Relaxed structures: ScNi3B2

One point defect at a time was put into ScNi3B2: Ni-on-Sc antisite; Ni vacancy (4-fold site). The perfect cell has 36 atoms. Its lattice was held, and the atoms relaxed.

ScNi3B2 (Imma), relaxed in r2SCAN:
{"group": "Imma", "cell": {"a": 6.081, "b": 8.348, "c": 4.797}, "sites": [["B", "8h", 0, 0.0659, 0.1816], ["Ni", "4c", 0.25, 0.25, 0.25], ["Ni", "8f", 0.2081, 0, 0.5], ["Sc", "4e", 0, 0.25, 0.7431]]}

ScNi3B2 (Imma), relaxed in PBEsol:
{"group": "Imma", "cell": {"a": 6.057, "b": 8.313, "c": 4.782}, "sites": [["B", "8h", 0, 0.0663, 0.8197], ["Ni", "4d", 0.25, 0.25, 0.75], ["Ni", "8f", 0.2073, 0, 0.5], ["Sc", "4e", 0, 0.25, 0.2572]]}

A neutral Ni-on-Sc antisite in ScNi3B2 (Imma), 36-atom cell, relaxed in r2SCAN:
{"group": "Imm2", "cell": {"a": 6.081, "b": 8.348, "c": 14.39}, "sites": [["B", "4d", 0, 0.1722, 0.3891], ["B", "4d", 0, 0.186, 0.7269], ["B", "4d", 0, 0.19, 0.057], ["B", "4d", 0, 0.2997, 0.2734], ["B", "4d", 0, 0.3134, 0.9413], ["B", "4d", 0, 0.322, 0.6034], ["Ni", "2a", 0, 0, 0.2778], ["Ni", "4c", 0.2231, 0, 0.082], ["Ni", "4c", 0.2303, 0.5, 0.9184], ["Ni", "4c", 0.2464, 0, 0.7481], ["Ni", "8e", 0.2039, 0.2499, 0.4993], ["Ni", "8e", 0.206, 0.2448, 0.1672], ["Ni", "8e", 0.2066, 0.2494, 0.8335], ["Sc", "2a", 0, 0, 0.5807], ["Sc", "2a", 0, 0, 0.9115], ["Sc", "2b", 0, 0.5, 0.0864], ["Sc", "2b", 0, 0.5, 0.4176], ["Sc", "2b", 0, 0.5, 0.7466]]}

A neutral Ni-on-Sc antisite in ScNi3B2 (Imma), 36-atom cell, relaxed in PBEsol:
{"group": "Imm2", "cell": {"a": 6.057, "b": 8.313, "c": 14.346}, "sites": [["B", "4d", 0, 0.1698, 0.389], ["B", "4d", 0, 0.1835, 0.7276], ["B", "4d", 0, 0.1905, 0.0567], ["B", "4d", 0, 0.3011, 0.2738], ["B", "4d", 0, 0.3136, 0.9415], ["B", "4d", 0, 0.3253, 0.6029], ["Ni", "2a", 0, 0, 0.2748], ["Ni", "4c", 0.2212, 0, 0.0823], ["Ni", "4c", 0.2314, 0.5, 0.918], ["Ni", "4c", 0.247, 0.5, 0.2485], ["Ni", "8e", 0.2032, 0.2496, 0.4994], ["Ni", "8e", 0.2063, 0.2495, 0.8336], ["Ni", "8e", 0.2066, 0.2447, 0.1674], ["Sc", "2a", 0, 0, 0.5817], ["Sc", "2a", 0, 0, 0.9108], ["Sc", "2b", 0, 0.5, 0.0855], ["Sc", "2b", 0, 0.5, 0.4188], ["Sc", "2b", 0, 0.5, 0.7467]]}

A neutral Ni vacancy (4-fold site) in ScNi3B2 (Imma), 36-atom cell, relaxed in r2SCAN:
{"group": "C2", "cell": {"a": 16.636, "b": 6.081, "c": 8.348, "beta": 120.12}, "sites": [["B", "4c", 0.0557, 0.0196, 0.1137], ["B", "4c", 0.0612, 0.0005, 0.4937], ["B", "4c", 0.105, 0.5067, 0.1711], ["B", "4c", 0.1062, 0.4999, 0.5432], ["B", "4c", 0.2249, 0.502, 0.1605], ["B", "4c", 0.2259, 0.5019, 0.7921], ["Ni", "2a", 0, 0.7109, 0], ["Ni", "2b", 0, 0.2901, 0.5], ["Ni", "2b", 0, 0.708, 0.5], ["Ni", "4c", 0.0815, 0.2377, 0.3286], ["Ni", "4c", 0.0836, 0.7476, 0.3324], ["Ni", "4c", 0.1645, 0.2143, 0.1654], ["Ni", "4c", 0.1664, 0.7924, 0.6643], ["Ni", "4c", 0.1668, 0.7996, 0.1672], ["Ni", "4c", 0.1673, 0.2084, 0.6691], ["Ni", "4c", 0.2496, 0.7453, 0.9972], ["Sc", "4c", 0.0745, 0.4858, 0.835], ["Sc", "4c", 0.086, 0.9901, 0.8353], ["Sc", "4c", 0.2498, 0.4973, 0.4994]]}

A neutral Ni vacancy (4-fold site) in ScNi3B2 (Imma), 36-atom cell, relaxed in PBEsol:
{"group": "C2", "cell": {"a": 16.581, "b": 6.057, "c": 8.313, "beta": 120.09}, "sites": [["B", "4c", 0.0553, 0.0187, 0.1136], ["B", "4c", 0.0603, 0.0006, 0.4934], ["B", "4c", 0.1044, 0.5049, 0.1718], ["B", "4c", 0.1062, 0.4999, 0.5414], ["B", "4c", 0.2246, 0.5015, 0.1596], ["B", "4c", 0.2258, 0.5015, 0.7927], ["Ni", "2a", 0, 0.7093, 0], ["Ni", "2b", 0, 0.2913, 0.5], ["Ni", "2b", 0, 0.707, 0.5], ["Ni", "4c", 0.0817, 0.2378, 0.3288], ["Ni", "4c", 0.0833, 0.7521, 0.3321], ["Ni", "4c", 0.1644, 0.2132, 0.1651], ["Ni", "4c", 0.1664, 0.7927, 0.6643], ["Ni", "4c", 0.1666, 0.7992, 0.1674], ["Ni", "4c", 0.1673, 0.2077, 0.6686], ["Ni", "4c", 0.2495, 0.7458, 0.9975], ["Sc", "4c", 0.0742, 0.4862, 0.8348], ["Sc", "4c", 0.0864, 0.9903, 0.8359], ["Sc", "4c", 0.2493, 0.4978, 0.4987]]}
